Relaxed crystal structures

Mn6Ni16Ge7 (Fm-3m), relaxed in r2SCAN:
{"group": "Fm-3m", "cell": {"a": 11.287}, "sites": [["Mn", "24e", 0.1992, 0, 0], ["Ni", "32f", 0.1665, 0.1665, 0.1665], ["Ni", "32f", 0.3816, 0.3816, 0.3816], ["Ge", "4b", 0.5, 0.5, 0.5], ["Ge", "24d", 0, 0.25, 0.25]]}

Mn6IrGe (Fm-3m), relaxed in r2SCAN:
{"group": "Fm-3m", "cell": {"a": 7.681}, "sites": [["Mn", "24d", 0, 0.25, 0.25], ["Ir", "4a", 0, 0, 0], ["Ge", "4b", 0.5, 0.5, 0.5]]}

Mn6PtGe (I422), relaxed in r2SCAN:
{"group": "I422", "cell": {"a": 5.419, "c": 7.865}, "sites": [["Mn", "4c", 0, 0.5, 0], ["Mn", "8j", 0.2334, 0.7334, 0.25], ["Pt", "2a", 0, 0, 0], ["Ge", "2b", 0, 0, 0.5]]}

Mn6OsGe (Fm-3m), relaxed in r2SCAN:
{"group": "Fm-3m", "cell": {"a": 7.627}, "sites": [["Mn", "24d", 0, 0.25, 0.25], ["Os", "4a", 0, 0, 0], ["Ge", "4b", 0.5, 0.5, 0.5]]}

Mn16Ge9 (I4/mmm), relaxed in r2SCAN:
{"group": "I4/mmm", "cell": {"a": 8.568, "c": 11.836}, "sites": [["Mn", "16n", 0, 0.2485, 0.368], ["Mn", "16n", 0, 0.2578, 0.1215], ["Ge", "2a", 0, 0, 0], ["Ge", "4d", 0, 0.5, 0.25], ["Ge", "4e", 0, 0, 0.2444], ["Ge", "8h", 0.2609, 0.2609, 0]]}

Os2MnGe (Fm-3m), relaxed in r2SCAN:
{"group": "Fm-3m", "cell": {"a": 6.001}, "sites": [["Os", "8c", 0.25, 0.25, 0.25], ["Mn", "4a", 0, 0, 0], ["Ge", "4b", 0.5, 0.5, 0.5]]}

ReMn6Ge (Fm-3m), relaxed in r2SCAN:
{"group": "Fm-3m", "cell": {"a": 7.609}, "sites": [["Mn", "24d", 0, 0.25, 0.25], ["Re", "4a", 0, 0, 0], ["Ge", "4b", 0.5, 0.5, 0.5]]}

Mn6RuGe (Fm-3m), relaxed in r2SCAN:
{"group": "Fm-3m", "cell": {"a": 7.656}, "sites": [["Mn", "24d", 0, 0.25, 0.25], ["Ru", "4a", 0, 0, 0], ["Ge", "4b", 0.5, 0.5, 0.5]]}

Mn6GaGe (I-4m2), relaxed in r2SCAN:
{"group": "I-4m2", "cell": {"a": 5.466, "c": 7.434}, "sites": [["Mn", "4e", 0, 0, 0.2348], ["Mn", "8g", 0.256, 0.256, 0], ["Ga", "2c", 0, 0.5, 0.25], ["Ge", "2d", 0, 0.5, 0.75]]}

Ru2MnGe (P4/mmm), relaxed in r2SCAN:
{"group": "P4/mmm", "cell": {"a": 4.208, "c": 3.011}, "sites": [["Mn", "1a", 0, 0, 0], ["Ge", "1c", 0.5, 0.5, 0], ["Ru", "2e", 0, 0.5, 0.5]]}

Ru2MnGe (Cmcm), relaxed in r2SCAN:
{"group": "Cmcm", "cell": {"a": 6.012, "b": 8.479, "c": 4.214}, "sites": [["Ge", "4c", 0, 0.3577, 0.25], ["Mn", "4c", 0, 0.8806, 0.25], ["Ru", "8g", 0.2601, 0.1217, 0.25]]}
